Relaxed crystal structures

LaAgBi10Ta4O28 (P1), relaxed in r2SCAN:
{"group": "P1", "cell": {"a": 7.89, "b": 10.838, "c": 7.58, "alpha": 90.53, "beta": 89.97, "gamma": 90.1}, "sites": [["Ag", "1a", 0.0053, 0.9979, 0.0129], ["La", "1a", 1.0296, 0.994, 0.5112], ["Bi", "1a", 0.5556, 0.4847, 0.0136], ["Bi", "1a", 0.4591, 0.5092, 0.5126], ["Bi", "1a", 0.2429, 0.2464, 0.7787], ["Bi", "1a", 0.7692, 0.7485, 0.2608], ["Bi", "1a", 0.7651, 0.2482, 0.7653], ["Bi", "1a", 0.246, 0.7407, 0.2514], ["Bi", "1a", 0.7551, 0.7557, 0.7663], ["Bi", "1a", 0.266, 0.2379, 0.2532], ["Bi", "1a", 0.2765, 0.7561, 0.7722], ["Bi", "1a", 0.7439, 0.2351, 0.2545], ["Ta", "1a", 0.5091, 0.9948, 0.0106], ["Ta", "1a", 0.5028, 0.9958, 0.5117], ["Ta", "1a", 0.013, 0.4984, 0.0075], ["Ta", "1a", 0.009, 0.4927, 0.5081], ["O", "1a", 0.999, 0.1192, 0.2381], ["O", "1a", 0.0173, 0.8766, 0.7927], ["O", "1a", 0.5026, 0.6424, 0.2972], ["O", "1a", 0.508, 0.3523, 0.8008], ["O", "1a", 0.011, 0.5466, 0.2563], ["O", "1a", 0.0076, 0.4413, 0.7577], ["O", "1a", 0.502, 0.0443, 0.2608], ["O", "1a", 0.5036, 0.9398, 0.758], ["O", "1a", 0.0075, 0.8704, 0.2257], ["O", "1a", 0.0026, 0.1237, 0.7975], ["O", "1a", 0.5006, 0.3535, 0.2295], ["O", "1a", 0.5166, 0.6408, 0.7409], ["O", "1a", 0.161, 0.3571, 0.0513], ["O", "1a", 0.8725, 0.637, 0.5603], ["O", "1a", 0.8444, 0.3671, 0.4552], ["O", "1a", 0.1893, 0.6169, 0.9641], ["O", "1a", 0.6824, 0.8678, 0.0548], ["O", "1a", 0.3049, 0.1087, 0.5588], ["O", "1a", 0.3078, 0.8769, 0.4637], ["O", "1a", 0.6795, 0.1217, 0.9654], ["O", "1a", 0.2075, 0.3792, 0.46], ["O", "1a", 0.8203, 0.6154, 0.9645], ["O", "1a", 0.8015, 0.3818, 0.0494], ["O", "1a", 0.2204, 0.6051, 0.5534], ["O", "1a", 0.6978, 0.8817, 0.4671], ["O", "1a", 0.3273, 0.118, 0.972], ["O", "1a", 0.3389, 0.8571, 0.0446], ["O", "1a", 0.6729, 0.1251, 0.5545]]}

LaBi10AuTa4O28 (P1), relaxed in r2SCAN:
{"group": "P1", "cell": {"a": 7.941, "b": 10.826, "c": 7.567, "alpha": 90.56, "beta": 89.92, "gamma": 90.11}, "sites": [["Au", "1a", 0.0059, 0.9975, 0.014], ["La", "1a", 0.0369, 0.9931, 0.5118], ["Bi", "1a", 0.558, 0.4853, 0.0135], ["Bi", "1a", 0.4574, 0.5089, 0.5128], ["Bi", "1a", 0.2433, 0.2472, 0.78], ["Bi", "1a", 0.7673, 0.749, 0.2603], ["Bi", "1a", 0.7635, 0.2483, 0.7672], ["Bi", "1a", 0.2468, 0.7396, 0.2507], ["Bi", "1a", 0.7546, 0.7562, 0.7674], ["Bi", "1a", 0.2681, 0.2382, 0.2521], ["Bi", "1a", 0.2785, 0.7551, 0.773], ["Bi", "1a", 0.7437, 0.2349, 0.2536], ["Ta", "1a", 0.5081, 0.9946, 0.0106], ["Ta", "1a", 0.5019, 0.9961, 0.5117], ["Ta", "1a", 0.0132, 0.4983, 0.0075], ["Ta", "1a", 0.0098, 0.4927, 0.5084], ["O", "1a", 1.0009, 0.1171, 0.2311], ["O", "1a", 0.0126, 0.8782, 0.7992], ["O", "1a", 0.5008, 0.643, 0.2979], ["O", "1a", 0.5104, 0.3534, 0.8013], ["O", "1a", 0.0108, 0.5468, 0.2561], ["O", "1a", 0.0079, 0.4401, 0.7576], ["O", "1a", 0.5003, 0.0447, 0.261], ["O", "1a", 0.5014, 0.9391, 0.7578], ["O", "1a", 0.0048, 0.8733, 0.2211], ["O", "1a", 0.0059, 0.1215, 0.8062], ["O", "1a", 0.5027, 0.352, 0.2295], ["O", "1a", 0.5151, 0.6406, 0.7439], ["O", "1a", 0.1617, 0.3575, 0.0511], ["O", "1a", 0.8752, 0.6375, 0.5616], ["O", "1a", 0.8483, 0.3659, 0.4538], ["O", "1a", 0.1884, 0.6163, 0.9636], ["O", "1a", 0.678, 0.8656, 0.0542], ["O", "1a", 0.3005, 0.1077, 0.5585], ["O", "1a", 0.3044, 0.8773, 0.4636], ["O", "1a", 0.6778, 0.1217, 0.9656], ["O", "1a", 0.2093, 0.3808, 0.4584], ["O", "1a", 0.8206, 0.6148, 0.9636], ["O", "1a", 0.8021, 0.3812, 0.0497], ["O", "1a", 0.2207, 0.605, 0.5548], ["O", "1a", 0.6937, 0.8822, 0.4659], ["O", "1a", 0.3327, 0.121, 0.9716], ["O", "1a", 0.3401, 0.857, 0.0462], ["O", "1a", 0.6643, 0.1274, 0.5566]]}

Bi11PtTa3MoO28 (P1), relaxed in r2SCAN:
{"group": "P1", "cell": {"a": 8.042, "b": 10.618, "c": 7.628, "alpha": 90.04, "beta": 90.34, "gamma": 90.25}, "sites": [["Pt", "1a", 1.0006, 0.9971, 0.0294], ["Bi", "1a", 0.9549, 0.9946, 0.468], ["Bi", "1a", 0.5488, 0.4911, 0.004], ["Bi", "1a", 0.4642, 0.5113, 0.5289], ["Bi", "1a", 0.246, 0.2427, 0.7797], ["Bi", "1a", 0.7726, 0.7324, 0.2618], ["Bi", "1a", 0.784, 0.2444, 0.7698], ["Bi", "1a", 0.2576, 0.744, 0.2663], ["Bi", "1a", 0.7665, 0.7598, 0.769], ["Bi", "1a", 0.2584, 0.2321, 0.2567], ["Bi", "1a", 0.2596, 0.7737, 0.7924], ["Bi", "1a", 0.7291, 0.2518, 0.2612], ["Mo", "1a", 0.5198, 0.9958, 0.0231], ["Ta", "1a", 0.5123, 0.9955, 0.5243], ["Ta", "1a", 0.0162, 0.4979, 0.0076], ["Ta", "1a", 0.0092, 0.4917, 0.5095], ["O", "1a", 0.973, 0.1197, 0.2424], ["O", "1a", 0.0213, 0.8644, 0.8352], ["O", "1a", 0.5074, 0.6527, 0.323], ["O", "1a", 0.4926, 0.3571, 0.8121], ["O", "1a", 0.0117, 0.5427, 0.2539], ["O", "1a", 0.0014, 0.4363, 0.7565], ["O", "1a", 0.5145, 0.0431, 0.2518], ["O", "1a", 0.5154, 0.9359, 0.7569], ["O", "1a", -0.0004, 0.8698, 0.2344], ["O", "1a", 0.0009, 0.129, 0.8292], ["O", "1a", 0.4811, 0.3528, 0.225], ["O", "1a", 0.5353, 0.6304, 0.7444], ["O", "1a", 0.1541, 0.3496, 0.0505], ["O", "1a", 0.8873, 0.6481, 0.5528], ["O", "1a", 0.8139, 0.3856, 0.4581], ["O", "1a", 0.1948, 0.6123, 0.9616], ["O", "1a", 0.6704, 0.8622, 0.0528], ["O", "1a", 0.3833, 0.1394, 0.5591], ["O", "1a", 0.3368, 0.8839, 0.4544], ["O", "1a", 0.6744, 0.1136, 0.9611], ["O", "1a", 0.1683, 0.3538, 0.4584], ["O", "1a", 0.8334, 0.6196, 0.961], ["O", "1a", 0.7962, 0.3833, 0.0448], ["O", "1a", 0.2209, 0.5943, 0.5497], ["O", "1a", 0.7179, 0.8839, 0.4506], ["O", "1a", 0.3436, 0.1021, 0.9576], ["O", "1a", 0.3478, 0.8535, 0.0439], ["O", "1a", 0.7261, 0.1101, 0.5443]]}

LaBi10CuTa4O28 (P1), relaxed in HSEsol:
{"group": "P1", "cell": {"a": 7.78, "b": 10.733, "c": 7.482, "alpha": 90.58, "beta": 89.76, "gamma": 90.12}, "sites": [["Cu", "1a", 0.0029, 1.0003, 0.0111], ["La", "1a", 0.0288, 0.995, 0.5131], ["Bi", "1a", 0.553, 0.4819, 0.0148], ["Bi", "1a", 0.4606, 0.5118, 0.5095], ["Bi", "1a", 0.2405, 0.2469, 0.7824], ["Bi", "1a", 0.7748, 0.7517, 0.2541], ["Bi", "1a", 0.7682, 0.2464, 0.7666], ["Bi", "1a", 0.2416, 0.7411, 0.2499], ["Bi", "1a", 0.7527, 0.7568, 0.7673], ["Bi", "1a", 0.2684, 0.2389, 0.2536], ["Bi", "1a", 0.2734, 0.7585, 0.775], ["Bi", "1a", 0.7512, 0.2287, 0.2499], ["Ta", "1a", 0.5065, 0.9946, 0.01], ["Ta", "1a", 0.502, 0.9953, 0.5115], ["Ta", "1a", 0.012, 0.4983, 0.0074], ["Ta", "1a", 0.0125, 0.4922, 0.5082], ["O", "1a", -0.0039, 0.1133, 0.214], ["O", "1a", 0.0132, 0.8901, 0.8131], ["O", "1a", 0.4968, 0.6426, 0.2914], ["O", "1a", 0.5079, 0.3483, 0.8027], ["O", "1a", 0.0095, 0.5474, 0.2571], ["O", "1a", 0.0096, 0.4387, 0.7589], ["O", "1a", 0.5018, 0.0455, 0.2612], ["O", "1a", 0.5005, 0.9364, 0.7574], ["O", "1a", 0.0041, 0.8794, 0.2068], ["O", "1a", 0.0033, 0.1193, 0.8191], ["O", "1a", 0.5009, 0.3523, 0.2299], ["O", "1a", 0.5124, 0.6478, 0.7449], ["O", "1a", 0.1668, 0.3592, 0.0526], ["O", "1a", 0.8679, 0.6316, 0.5629], ["O", "1a", 0.8651, 0.355, 0.4519], ["O", "1a", 0.1899, 0.6178, 0.9657], ["O", "1a", 0.68, 0.8658, 0.0507], ["O", "1a", 0.3022, 0.1082, 0.5608], ["O", "1a", 0.3014, 0.879, 0.4627], ["O", "1a", 0.679, 0.1206, 0.9649], ["O", "1a", 0.2209, 0.384, 0.4602], ["O", "1a", 0.8192, 0.6157, 0.9647], ["O", "1a", 0.8021, 0.3801, 0.0497], ["O", "1a", 0.221, 0.6064, 0.5543], ["O", "1a", 0.6984, 0.8812, 0.4649], ["O", "1a", 0.3281, 0.1196, 0.9746], ["O", "1a", 0.339, 0.8559, 0.0449], ["O", "1a", 0.678, 0.121, 0.5566]]}

LaBi11AuTa3O28 (P1), relaxed in HSE06:
{"group": "P1", "cell": {"a": 7.888, "b": 10.906, "c": 7.638, "alpha": 89.63, "beta": 89.71, "gamma": 89.99}, "sites": [["Bi", "1a", 0.049, 0.01, 0.005], ["Bi", "1a", 0.9572, 0.9868, 0.4973], ["Bi", "1a", 0.5483, 0.4987, -0.0156], ["La", "1a", 0.5297, 0.5018, 0.4965], ["Bi", "1a", 0.2305, 0.2584, 0.7517], ["Bi", "1a", 0.7581, 0.756, 0.2515], ["Bi", "1a", 0.7603, 0.2531, 0.7487], ["Bi", "1a", 0.2525, 0.7471, 0.2608], ["Bi", "1a", 0.7341, 0.7576, 0.7536], ["Bi", "1a", 0.254, 0.2511, 0.2542], ["Bi", "1a", 0.2535, 0.7506, 0.7399], ["Bi", "1a", 0.7265, 0.2384, 0.2338], ["Au", "1a", 0.4971, 1.0032, 0.0076], ["Ta", "1a", 0.4928, 0.0065, 0.5115], ["Ta", "1a", -0.0009, 0.5006, 0.0004], ["Ta", "1a", -0.0093, 0.4996, 0.5005], ["O", "1a", -0.0046, 0.1377, 0.2029], ["O", "1a", -0.0034, 0.855, 0.6999], ["O", "1a", 0.5188, 0.6566, 0.2761], ["O", "1a", 0.5203, 0.3756, 0.762], ["O", "1a", -0.007, 0.5448, 0.2503], ["O", "1a", -0.0036, 0.4461, 0.7513], ["O", "1a", 0.4991, 0.0594, 0.255], ["O", "1a", 0.4994, 0.9495, 0.7574], ["O", "1a", 0.0226, 0.8699, 0.2861], ["O", "1a", 0.0096, 0.1446, 0.7829], ["O", "1a", 0.4936, 0.3614, 0.2497], ["O", "1a", 0.4978, 0.6367, 0.7478], ["O", "1a", 0.1624, 0.3732, 0.0455], ["O", "1a", 0.8079, 0.6238, 0.5442], ["O", "1a", 0.7998, 0.386, 0.4641], ["O", "1a", 0.1448, 0.633, 0.9469], ["O", "1a", 0.6868, 0.8863, 0.0474], ["O", "1a", 0.3217, 0.1255, 0.5526], ["O", "1a", 0.3509, 0.866, 0.46], ["O", "1a", 0.6641, 0.1386, 0.9676], ["O", "1a", 0.1663, 0.3699, 0.4663], ["O", "1a", 0.7901, 0.6121, 0.9527], ["O", "1a", 0.7884, 0.3853, 0.0379], ["O", "1a", 0.1815, 0.6207, 0.5371], ["O", "1a", 0.7067, 0.8906, 0.4617], ["O", "1a", 0.2979, 0.1149, 0.9658], ["O", "1a", 0.3158, 0.8805, 0.0505], ["O", "1a", 0.6816, 0.1231, 0.5475]]}

Bi12AuTa3O28 (P1), relaxed in HSE06:
{"group": "P1", "cell": {"a": 8.049, "b": 10.828, "c": 7.637, "alpha": 90.23, "beta": 89.88, "gamma": 90.33}, "sites": [["Au", "1a", 0.9912, 0.9911, 0.0195], ["Bi", "1a", 0.9491, 0.9905, 0.4591], ["Bi", "1a", 0.554, 0.4861, 0.0028], ["Bi", "1a", 0.451, 0.5145, 0.5294], ["Bi", "1a", 0.2524, 0.2477, 0.783], ["Bi", "1a", 0.7636, 0.733, 0.2597], ["Bi", "1a", 0.7904, 0.2361, 0.7651], ["Bi", "1a", 0.2567, 0.742, 0.2671], ["Bi", "1a", 0.7643, 0.7578, 0.7747], ["Bi", "1a", 0.2652, 0.2469, 0.2585], ["Bi", "1a", 0.2696, 0.7575, 0.7799], ["Bi", "1a", 0.7322, 0.2435, 0.2452], ["Bi", "1a", 0.5097, 0.9934, 0.013], ["Ta", "1a", 0.5101, 1, 0.5124], ["Ta", "1a", 0.0138, 0.4996, 0.0083], ["Ta", "1a", 0.0085, 0.4932, 0.5104], ["O", "1a", 0.9662, 0.1086, 0.2282], ["O", "1a", 0.0034, 0.8642, 0.8283], ["O", "1a", 0.4969, 0.6502, 0.3062], ["O", "1a", 0.4851, 0.3658, 0.799], ["O", "1a", 0.0124, 0.5446, 0.2548], ["O", "1a", 0.0133, 0.4421, 0.7591], ["O", "1a", 0.5231, 0.0612, 0.268], ["O", "1a", 0.5202, 0.9346, 0.7513], ["O", "1a", 0.9911, 0.8686, 0.2204], ["O", "1a", 0.0001, 0.1224, 0.829], ["O", "1a", 0.4879, 0.3493, 0.2164], ["O", "1a", 0.503, 0.6386, 0.7552], ["O", "1a", 0.1566, 0.3567, 0.0546], ["O", "1a", 0.8772, 0.6367, 0.5578], ["O", "1a", 0.8513, 0.37, 0.4581], ["O", "1a", 0.1865, 0.6179, 0.9644], ["O", "1a", 0.6775, 0.8509, 0.0496], ["O", "1a", 0.3816, 0.1356, 0.5749], ["O", "1a", 0.3446, 0.8822, 0.4508], ["O", "1a", 0.6795, 0.1349, 0.9728], ["O", "1a", 0.2118, 0.385, 0.4634], ["O", "1a", 0.8257, 0.6159, 0.9618], ["O", "1a", 0.7978, 0.3843, 0.0413], ["O", "1a", 0.2205, 0.6118, 0.5531], ["O", "1a", 0.7187, 0.8829, 0.4483], ["O", "1a", 0.3281, 0.1251, 0.9823], ["O", "1a", 0.3352, 0.8537, 0.046], ["O", "1a", 0.7316, 0.1051, 0.5488]]}

Bi12AuTa3O28 (P1), relaxed in HSE06:
{"group": "P1", "cell": {"a": 7.582, "b": 8.045, "c": 11.235, "alpha": 85.83, "beta": 88.16, "gamma": 87.24}, "sites": [["Bi", "1a", 0, 0, 0], ["Bi", "1a", 0.9951, 0.5133, -0.0004], ["Bi", "1a", 0.264, 0.8256, 0.738], ["Bi", "1a", 0.2773, 0.3428, 0.2586], ["Bi", "1a", 0.4908, 0.9867, 0.4881], ["Bi", "1a", 0.4961, 0.5174, 0.4977], ["Bi", "1a", 0.4957, 0.0339, 1.0009], ["Bi", "1a", 0.5218, 0.5348, -0.002], ["Bi", "1a", 0.7384, 0.209, 0.2205], ["Bi", "1a", 0.7707, 0.7901, 0.7856], ["Bi", "1a", 0.9631, -0.0057, 0.4891], ["Bi", "1a", 0.9892, 0.4538, 0.5309], ["Au", "1a", 0.7517, 0.2487, 0.7473], ["Ta", "1a", 0.2458, 0.7646, 0.2553], ["Ta", "1a", 0.2576, 0.2625, 0.7556], ["Ta", "1a", 0.7489, 0.7429, 0.2565], ["O", "1a", 0.0091, 0.2345, 0.4314], ["O", "1a", 0.0365, 0.8238, 0.6256], ["O", "1a", 0.1753, 0.4155, 0.8664], ["O", "1a", 0.1786, 0.9132, 0.3861], ["O", "1a", 0.2086, 0.0626, 0.8684], ["O", "1a", 0.2186, 0.5536, 0.3693], ["O", "1a", 0.2878, 0.4111, 0.6143], ["O", "1a", 0.2951, 0.9276, 0.1269], ["O", "1a", 0.3211, 0.059, 0.6467], ["O", "1a", 0.3182, 0.5812, 0.1512], ["O", "1a", 0.4591, 0.7537, 0.5952], ["O", "1a", 0.4855, 0.2812, 0.3707], ["O", "1a", 0.4982, 0.2621, 0.8006], ["O", "1a", 0.4963, 0.7693, 0.3122], ["O", "1a", 0.5111, 0.2859, 0.1227], ["O", "1a", 0.5348, 0.8012, 0.913], ["O", "1a", 0.698, 0.971, 0.1393], ["O", "1a", 0.7169, 0.4277, 0.619], ["O", "1a", 0.7015, 0.6056, 0.1288], ["O", "1a", 0.7294, 1.0184, 0.5851], ["O", "1a", 0.7769, 0.5316, 0.89], ["O", "1a", 0.7887, 0.0482, 0.865], ["O", "1a", 0.7885, 0.9396, 0.3618], ["O", "1a", 0.7961, 0.5802, 0.3777], ["O", "1a", 0.9131, 0.258, 0.0638], ["O", "1a", 1.0012, 0.7736, 0.89], ["O", "1a", 1.0029, 0.2509, 0.6877], ["O", "1a", 1, 0.7626, 0.2057]]}
